Relaxed structures from a DFT study of F on O's site in amorphous In-Zn oxide (In:Zn = 1:1)

They can include metastable forms and reference structures, such as a clean host or a free molecule. Learned potentials proposed many of the starting structures, and made any amorphous part.

A periodic cell (FIn36O89Zn36, charge +1), relaxed in r2SCAN:
162
Lattice="12.8149 0 0 0 12.8149 0 0 0 12.8149" pbc="T T T"
O 11.167 11.954 0.329
O 1.151 11.591 0.437
O 3.007 9.232 0.59
In 5.203 12.616 0.595
In 9.725 10.435 0.661
O 6.474 1.505 0.756
Zn 4.881 8.941 0.89
Zn 7.392 5.26 1.132
Zn 11.729 1.98 1.336
F 8.671 3.635 1.272
O 0.683 6.333 1.323
O 5.609 10.715 1.291
In 4.451 5.564 1.429
O 3.837 3.5 1.479
O 11.405 3.899 1.487
O 8.275 6.9 1.482
In 10.413 7.117 1.564
Zn 12.623 12.34 1.594
In 8.318 0.811 1.676
Zn 2.155 10.47 1.787
O 5.504 7.42 1.866
O 10.732 9.076 1.915
In 2.3 2.024 2.125
O 8.677 11.65 2.067
O 4.125 0.88 2.293
O 0.36 1.231 2.35
In 5.543 2.535 2.432
O 10.135 1.485 2.494
O 6.146 4.611 2.457
Zn 6.965 10.908 2.639
Zn 1.571 7.289 2.771
In 12.678 4.946 2.851
Zn 7.251 7.797 2.885
O 1.114 9.116 2.999
In 9.864 3.546 3.079
O 3.308 6.258 3.071
O 10.697 5.884 3.153
O 12.038 11.501 3.174
O 1.502 3.586 3.29
Zn 12.013 9.55 3.338
O 7.242 1.626 3.365
O 2.528 11.528 3.419
Zn 4.645 7.499 3.716
Zn 10.51 12.684 3.694
O 7.531 9.455 3.792
Zn 4.074 12.63 4.006
O 11.599 3.506 4.197
O 5.96 11.832 4.22
Zn 0.15 2.156 4.319
O 0.835 6.127 4.321
O 8.519 4.462 4.407
Zn 2.39 9.741 4.401
O 4.626 3.657 4.547
In 2.746 4.759 4.465
In 6.398 4.862 4.511
O 6.394 6.96 4.49
O 4.145 9.089 4.512
In 0.704 12.162 4.555
O 1.743 1.156 4.784
Zn 9.759 6.151 4.765
O 11.808 0.591 5.047
O 11.183 9.695 5.095
O 9.163 12.231 5.076
In 7.295 0.468 5.156
In 9.157 9.886 5.197
In 5.779 10.029 5.345
O 9.191 7.69 5.732
O 4.36 0.818 5.76
O 1.211 10.498 5.758
Zn 5.067 2.615 6.141
Zn 11.323 3.633 6.113
O 7.103 2.332 6.214
O 2.791 5.695 6.326
In 0.623 6.021 6.433
Zn 2.493 1.067 6.515
O 0.317 3.937 6.536
O 10.23 5.222 6.471
In 7.204 7.368 6.497
Zn 12.442 9.56 6.543
O 7.509 9.739 6.513
In 8.501 3.89 6.56
O 6.729 5.194 6.57
In 10.627 0.271 6.741
O 10.114 2.351 7.014
O 4.612 10.641 7.008
O 12.337 7.642 7.159
Zn 2.624 10.499 7.204
O 6.937 12.7 7.222
Zn 3.673 7.227 7.335
Zn 4.918 12.494 7.251
O 5.435 7.983 7.361
In 10.334 7.048 7.607
O 9.848 11.376 7.668
O 12.407 0.658 7.843
Zn 0.305 2.438 7.803
O 2.284 2.691 7.841
O 2.445 8.657 7.765
O 2.453 12.383 7.793
Zn 7.919 11.183 7.865
O 5.135 3.034 8.055
Zn 2.577 4.644 8.124
Zn 5.606 4.975 8.166
O 8.264 6.837 8.243
In 6.917 1.769 8.429
O 12.72 10.19 8.404
Zn 5.361 9.541 8.472
O 8.29 3.681 8.635
O 1.056 5.877 8.6
O 3.951 5.864 8.79
O 5.005 0.497 9.018
O 10.158 8.667 9.043
In 0.753 12.188 9.031
In 0.987 8.096 9.078
In 10.027 2.591 9.236
O 8.823 0.883 9.341
In 3.524 1.886 9.274
In 10.839 10.589 9.29
O 12.072 3.099 9.428
Zn 8.211 8.399 9.383
O 7.234 10.013 9.357
Zn 12.404 5.096 9.53
O 10.655 5.911 9.485
In 8.418 5.418 9.886
O 6.248 5.468 9.994
O 4.658 10.163 10.202
O 1.691 0.983 10.284
Zn 4.785 12.125 10.413
O 11.704 12.184 10.406
O 6.647 2.162 10.558
O 1.385 10.747 10.592
O 3.726 3.366 10.672
In 4.492 6.639 10.717
Zn 7.773 0.361 10.848
Zn 5.589 3.81 10.786
O 2.661 7.762 10.783
In 10.724 7.631 10.906
O 0.022 7.68 10.878
O 8.557 7.236 10.982
In 0.585 2.552 11.113
O 9.412 3.821 11.124
In 2.994 9.784 11.417
In 6.544 10.023 11.383
O 0.312 4.658 11.455
O 10.797 9.694 11.573
O 6.444 12.088 11.585
Zn 10.695 0.461 11.732
O 5.694 8.074 11.901
In 12.545 10.786 11.868
O 3.731 12.116 12.041
Zn 2.057 0.179 12.121
In 1.339 6.517 12.135
O 11.66 2.118 12.188
In 7.808 2.81 12.17
In 11.116 4.325 12.275
O 8.921 0.992 12.39
O 3.413 5.649 12.405
Zn 3.221 3.535 12.457
O 6.488 4.402 12.524
O 10.778 6.337 12.564
Zn 7.566 7.639 12.574
O 8.035 9.535 12.727
O 1.893 2.069 12.811

A periodic cell (FIn36O89Zn36, charge +1), relaxed in HSE06:
162
Lattice="12.8149 0 0 0 12.8149 0 0 0 12.8149" pbc="T T T"
O 11.158 11.945 0.335
O 1.135 11.61 0.434
O 3.02 9.271 0.552
In 5.215 12.61 0.587
In 9.723 10.43 0.658
O 6.478 1.483 0.756
Zn 4.884 8.953 0.874
Zn 7.383 5.239 1.153
Zn 11.715 1.996 1.346
F 8.673 3.63 1.293
O 0.726 6.295 1.311
O 5.617 10.726 1.295
O 3.84 3.506 1.48
O 11.4 3.914 1.487
In 4.423 5.568 1.457
O 8.253 6.899 1.462
In 10.377 7.114 1.562
Zn 12.619 12.342 1.605
In 8.314 0.814 1.684
Zn 2.145 10.478 1.765
O 5.474 7.42 1.864
O 10.708 9.065 1.91
O 8.662 11.655 2.036
In 2.297 2.042 2.109
O 4.112 0.901 2.292
O 0.361 1.246 2.336
In 5.546 2.525 2.399
O 10.12 1.493 2.509
O 6.122 4.601 2.463
Zn 6.964 10.917 2.655
In 12.681 4.94 2.846
Zn 1.554 7.278 2.771
Zn 7.225 7.792 2.874
O 1.111 9.11 2.981
In 9.874 3.551 3.084
O 10.697 5.895 3.144
O 3.306 6.261 3.096
O 12.043 11.508 3.188
O 1.514 3.586 3.296
Zn 12 9.556 3.328
O 7.21 1.603 3.362
O 2.523 11.527 3.413
Zn 4.649 7.502 3.73
Zn 10.509 12.691 3.721
O 7.536 9.447 3.778
Zn 4.067 12.648 4.002
O 11.605 3.504 4.187
O 5.958 11.833 4.241
Zn 0.15 2.137 4.305
O 0.819 6.112 4.318
O 8.518 4.444 4.402
Zn 2.392 9.745 4.373
In 2.749 4.76 4.469
In 6.402 4.853 4.511
O 6.399 6.941 4.485
O 4.151 9.091 4.53
O 4.624 3.692 4.583
In 0.706 12.148 4.566
O 1.725 1.13 4.804
Zn 9.757 6.14 4.766
O 11.808 0.576 5.068
O 11.159 9.682 5.09
O 9.15 12.228 5.085
In 7.297 0.466 5.162
In 9.141 9.863 5.172
In 5.769 10.042 5.356
O 9.178 7.68 5.733
O 1.211 10.482 5.745
O 4.348 0.825 5.771
Zn 5.079 2.61 6.146
Zn 11.311 3.634 6.102
O 7.118 2.325 6.22
O 2.768 5.7 6.319
In 0.614 6.001 6.424
Zn 2.488 1.058 6.531
O 10.214 5.218 6.47
In 7.202 7.356 6.493
Zn 12.441 9.545 6.53
O 7.507 9.747 6.49
O 0.293 3.936 6.557
In 8.496 3.888 6.562
O 6.741 5.191 6.563
In 10.639 0.279 6.761
O 10.113 2.349 7.017
O 4.609 10.646 7.013
O 12.328 7.618 7.144
Zn 2.612 10.489 7.209
O 6.931 12.709 7.23
Zn 3.674 7.227 7.348
O 5.443 7.979 7.348
Zn 4.913 12.5 7.26
In 10.326 7.042 7.605
O 9.858 11.408 7.703
Zn 0.306 2.443 7.831
O 2.44 8.649 7.792
Zn 7.93 11.185 7.844
O 2.431 12.366 7.8
O 12.41 0.657 7.86
O 2.291 2.693 7.852
O 5.157 3.032 8.063
Zn 2.58 4.656 8.113
Zn 5.623 4.97 8.177
O 8.268 6.846 8.237
In 6.921 1.767 8.432
O 12.729 10.185 8.399
Zn 5.374 9.544 8.462
O 8.301 3.701 8.634
O 1.048 5.868 8.587
O 3.963 5.861 8.795
O 4.98 0.509 9.027
O 10.18 8.668 9.043
In 0.752 12.192 9.039
In 0.97 8.056 9.051
In 10.019 2.608 9.227
O 8.823 0.914 9.349
In 3.53 1.91 9.284
O 7.23 10.001 9.343
In 10.865 10.581 9.28
O 12.054 3.097 9.445
Zn 8.239 8.403 9.384
Zn 12.399 5.094 9.533
O 10.655 5.923 9.475
In 8.425 5.431 9.878
O 6.255 5.476 10.008
O 4.651 10.16 10.204
O 1.678 1.006 10.284
Zn 4.781 12.123 10.418
O 11.698 12.172 10.409
O 6.678 2.165 10.556
O 1.385 10.769 10.61
O 3.754 3.362 10.684
In 4.497 6.627 10.725
Zn 5.615 3.803 10.798
O 0.034 7.63 10.847
O 2.668 7.734 10.796
Zn 7.769 0.377 10.861
In 10.742 7.628 10.904
O 8.585 7.23 10.975
In 0.563 2.546 11.123
O 9.433 3.841 11.124
In 2.98 9.756 11.378
In 6.546 10.025 11.359
O 0.309 4.647 11.456
O 10.84 9.676 11.581
O 6.447 12.073 11.571
Zn 10.697 0.461 11.747
O 5.702 8.083 11.884
In 12.543 10.807 11.871
O 3.744 12.174 12.047
Zn 2.059 0.192 12.116
In 1.344 6.5 12.127
O 11.653 2.124 12.198
In 7.846 2.817 12.156
In 11.123 4.341 12.281
O 8.921 1.005 12.402
O 3.431 5.651 12.415
Zn 3.214 3.546 12.456
O 6.534 4.379 12.517
O 10.8 6.351 12.574
Zn 7.576 7.655 12.55
O 8.057 9.55 12.674
O 1.882 2.091 12.809

A periodic cell (FIn36O89Zn36, charge -1), relaxed in r2SCAN:
162
Lattice="12.8149 0 0 0 12.8149 0 0 0 12.8149" pbc="T T T"
O 1.889 2.104 0.001
O 8.032 9.403 0.019
O 11.162 11.947 0.322
O 1.151 11.59 0.411
O 3 9.239 0.565
In 5.195 12.63 0.567
O 6.51 1.452 0.74
In 9.726 10.413 0.654
Zn 4.884 8.947 0.854
Zn 7.409 5.394 1.006
Zn 11.771 1.954 1.298
F 8.684 3.683 1.258
O 0.828 6.265 1.302
O 5.545 10.735 1.264
O 11.495 3.851 1.438
O 3.847 3.538 1.505
In 4.479 5.604 1.457
In 10.169 7.171 1.647
O 11.037 9.071 1.579
Zn 12.617 12.315 1.589
In 8.358 0.799 1.696
Zn 2.167 10.475 1.773
O 5.452 7.493 1.954
In 2.323 2.045 2.127
O 8.638 11.611 2.052
O 4.146 0.921 2.268
O 0.397 1.204 2.333
In 5.603 2.596 2.332
O 6.208 4.687 2.433
O 10.172 1.507 2.464
Zn 6.877 11.001 2.611
Zn 1.577 7.301 2.75
In 12.707 4.947 2.806
Zn 7.146 7.764 2.89
In 9.902 3.6 3.044
O 1.117 9.126 2.971
O 10.734 5.746 3.072
O 3.313 6.273 3.093
O 8.997 7.757 3.245
Zn 11.977 9.555 3.228
O 12.028 11.522 3.193
O 7.258 1.701 3.328
O 1.523 3.59 3.307
O 2.548 11.52 3.416
Zn 10.577 12.79 3.749
Zn 4.582 7.545 3.809
O 7.15 9.537 3.791
Zn 4.036 12.736 4.016
O 11.633 3.456 4.168
O 5.918 11.967 4.218
Zn 0.217 2.162 4.318
O 0.835 6.141 4.306
O 8.518 4.455 4.415
Zn 2.335 9.729 4.404
In 2.751 4.784 4.484
In 6.413 4.884 4.51
In 0.737 12.168 4.54
O 4.631 3.705 4.574
Zn 9.661 6.227 4.62
O 6.289 6.968 4.595
O 1.836 1.146 4.737
O 4.054 9.071 4.706
In 9.03 9.369 4.846
O 11.072 9.59 4.963
In 7.299 0.566 5.147
O 11.92 0.614 5.098
O 9.219 12.595 5.113
In 5.74 10.129 5.318
O 4.358 0.868 5.809
O 1.141 10.487 5.753
O 9.131 7.558 5.921
Zn 11.344 3.659 6.06
Zn 5.075 2.668 6.167
O 7.105 2.374 6.254
O 2.767 5.728 6.345
O 10.269 5.23 6.424
In 0.594 6.046 6.412
O 7.501 9.67 6.427
Zn 2.491 1.087 6.523
O 0.349 3.945 6.51
Zn 12.3 9.583 6.468
In 8.528 3.938 6.576
O 6.703 5.166 6.604
In 7.111 7.339 6.596
In 10.6 0.328 6.737
O 10.144 2.415 7.038
O 4.61 10.651 7.041
O 12.306 7.667 7.14
Zn 2.598 10.498 7.188
Zn 4.952 12.508 7.247
O 6.955 12.694 7.212
Zn 3.632 7.229 7.429
In 10.313 6.986 7.64
O 5.42 7.895 7.623
Zn 7.971 11.117 7.7
O 9.866 11.432 7.703
Zn 0.285 2.457 7.79
O 2.425 8.682 7.809
O 2.395 12.376 7.769
O 12.364 0.698 7.885
O 2.272 2.686 7.854
O 5.132 3.01 8.096
Zn 2.528 4.647 8.116
Zn 5.595 4.949 8.216
O 8.228 6.779 8.312
O 12.659 10.196 8.349
In 6.944 1.766 8.437
Zn 5.39 9.577 8.501
O 1.024 5.921 8.58
O 8.295 3.694 8.657
O 3.919 5.801 8.832
O 4.995 0.476 9.026
In 0.871 8.176 9.03
O 10.168 8.632 9.032
In 0.709 12.19 9.026
In 10.05 2.627 9.244
In 3.517 1.865 9.282
O 7.267 10.026 9.342
In 10.795 10.584 9.302
O 8.862 0.911 9.362
O 12.096 3.137 9.425
Zn 8.219 8.392 9.371
Zn 12.411 5.125 9.542
O 10.651 5.9 9.542
In 8.392 5.418 9.947
O 6.229 5.415 10.061
O 4.688 10.143 10.249
O 1.672 0.978 10.288
Zn 4.854 12.092 10.419
O 11.735 12.177 10.411
O 1.345 10.67 10.55
O 6.665 2.115 10.566
O 3.7 3.322 10.699
In 4.51 6.631 10.727
Zn 7.802 0.335 10.847
Zn 5.567 3.744 10.846
O 2.668 7.74 10.79
O 0.002 7.738 10.886
O 8.545 7.274 10.994
In 10.698 7.647 10.954
In 0.592 2.581 11.107
O 9.416 3.835 11.153
In 2.981 9.766 11.386
In 6.614 9.941 11.396
O 0.315 4.696 11.454
O 10.72 9.764 11.47
O 6.504 12.017 11.589
Zn 10.715 0.458 11.711
O 5.707 8.045 11.93
In 12.526 10.749 11.87
O 3.731 12.174 12.004
Zn 2.048 0.211 12.127
O 11.664 2.118 12.149
In 1.362 6.55 12.117
In 7.832 2.787 12.183
In 11.115 4.39 12.296
O 8.946 0.973 12.398
O 3.457 5.654 12.42
Zn 3.216 3.586 12.482
O 6.4 4.242 12.602
O 10.758 6.395 12.655
Zn 7.613 7.482 12.695

A periodic cell (FIn36O89Zn36, charge -1), relaxed in HSE06:
162
Lattice="12.8149 0 0 0 12.8149 0 0 0 12.8149" pbc="T T T"
O 1.873 2.134 0.007
O 11.156 11.938 0.324
O 1.134 11.617 0.407
O 3.021 9.296 0.518
In 9.722 10.413 0.649
In 5.213 12.627 0.565
O 6.526 1.428 0.735
Zn 4.889 8.96 0.842
Zn 7.412 5.381 1.012
Zn 11.77 1.974 1.308
F 8.694 3.669 1.272
O 0.841 6.249 1.286
O 5.557 10.75 1.275
O 11.5 3.867 1.432
O 3.857 3.537 1.514
In 4.463 5.603 1.488
O 10.976 9.062 1.607
Zn 12.612 12.319 1.602
In 8.362 0.804 1.703
In 10.144 7.156 1.652
Zn 2.164 10.493 1.745
O 5.429 7.491 1.946
O 8.63 11.621 2.03
In 2.328 2.056 2.121
O 4.145 0.941 2.27
O 0.405 1.217 2.324
In 5.622 2.591 2.282
O 6.192 4.679 2.441
O 10.164 1.519 2.471
Zn 6.883 11.006 2.629
Zn 1.558 7.292 2.744
In 12.712 4.939 2.803
Zn 7.123 7.755 2.901
O 1.117 9.126 2.945
In 9.914 3.609 3.045
O 10.741 5.742 3.065
O 3.304 6.279 3.109
Zn 11.969 9.567 3.22
O 12.035 11.534 3.209
O 7.231 1.682 3.32
O 1.538 3.593 3.31
O 8.977 7.709 3.26
O 2.542 11.531 3.404
Zn 10.585 0.001 3.774
Zn 4.58 7.548 3.818
O 7.158 9.531 3.792
Zn 4.041 12.749 4.011
O 11.639 3.45 4.154
O 5.928 11.967 4.245
Zn 0.225 2.151 4.311
O 0.819 6.129 4.3
O 8.514 4.43 4.413
Zn 2.341 9.745 4.368
In 2.753 4.792 4.487
In 6.413 4.875 4.513
In 0.743 12.164 4.55
O 4.621 3.754 4.63
Zn 9.646 6.205 4.618
O 6.279 6.95 4.602
O 4.066 9.097 4.681
O 1.83 1.128 4.754
In 9.018 9.316 4.837
O 11.044 9.581 4.953
O 11.933 0.605 5.12
O 9.224 12.656 5.137
In 7.3 0.577 5.154
In 5.746 10.13 5.32
O 1.143 10.472 5.736
O 4.355 0.874 5.82
O 9.115 7.538 5.933
Zn 11.329 3.653 6.045
Zn 5.078 2.667 6.182
O 7.111 2.373 6.263
O 2.739 5.737 6.34
O 10.254 5.223 6.42
In 0.577 6.015 6.397
Zn 12.296 9.573 6.443
O 7.504 9.67 6.412
Zn 2.493 1.075 6.538
O 0.326 3.933 6.518
In 8.523 3.934 6.58
O 6.716 5.162 6.603
In 7.101 7.325 6.6
In 10.605 0.339 6.754
O 10.143 2.418 7.047
O 4.61 10.654 7.032
O 12.293 7.642 7.115
Zn 2.59 10.485 7.193
O 6.957 12.704 7.223
Zn 4.957 12.51 7.252
Zn 3.62 7.227 7.459
In 10.297 6.973 7.638
O 5.413 7.898 7.597
Zn 7.982 11.118 7.683
O 9.875 11.453 7.731
Zn 0.286 2.459 7.817
O 2.368 12.356 7.77
O 12.365 0.695 7.895
O 2.28 2.687 7.866
O 2.419 8.681 7.861
O 5.153 3.009 8.114
Zn 2.53 4.659 8.106
Zn 5.612 4.943 8.232
O 8.221 6.781 8.313
O 12.661 10.178 8.342
In 6.951 1.764 8.44
Zn 5.39 9.577 8.489
O 1.006 5.909 8.556
O 8.304 3.711 8.659
O 3.931 5.795 8.845
O 4.966 0.484 9.028
In 0.803 8.143 8.964
O 10.187 8.627 9.026
In 0.708 12.199 9.031
In 10.043 2.642 9.236
In 3.523 1.888 9.295
O 7.258 10.007 9.33
In 10.816 10.572 9.295
O 8.868 0.938 9.369
O 12.079 3.135 9.441
Zn 8.242 8.392 9.373
Zn 12.405 5.122 9.547
O 10.648 5.907 9.526
In 8.399 5.427 9.943
O 6.237 5.412 10.084
O 4.669 10.148 10.245
O 1.656 1.006 10.287
Zn 4.841 12.097 10.426
O 11.73 12.172 10.404
O 6.696 2.112 10.562
O 1.352 10.706 10.568
O 3.729 3.313 10.718
In 4.519 6.602 10.751
O 0.013 7.68 10.835
O 2.684 7.686 10.828
Zn 7.8 0.343 10.855
Zn 5.594 3.726 10.862
O 8.572 7.265 10.985
In 10.714 7.644 10.951
In 0.568 2.578 11.119
O 9.434 3.853 11.154
In 2.959 9.708 11.327
In 6.606 9.945 11.368
O 0.308 4.686 11.454
O 10.774 9.749 11.462
O 6.505 12.003 11.57
Zn 10.719 0.46 11.72
O 5.712 8.057 11.908
In 12.53 10.787 11.864
O 3.756 12.281 12.011
Zn 2.049 0.231 12.124
In 1.361 6.528 12.106
O 11.658 2.12 12.159
In 7.87 2.785 12.169
In 11.116 4.408 12.303
O 8.947 0.977 12.405
O 3.478 5.642 12.443
Zn 3.211 3.59 12.489
O 6.438 4.201 12.613
O 10.767 6.408 12.66
Zn 7.616 7.501 12.67
O 8.051 9.428 12.773
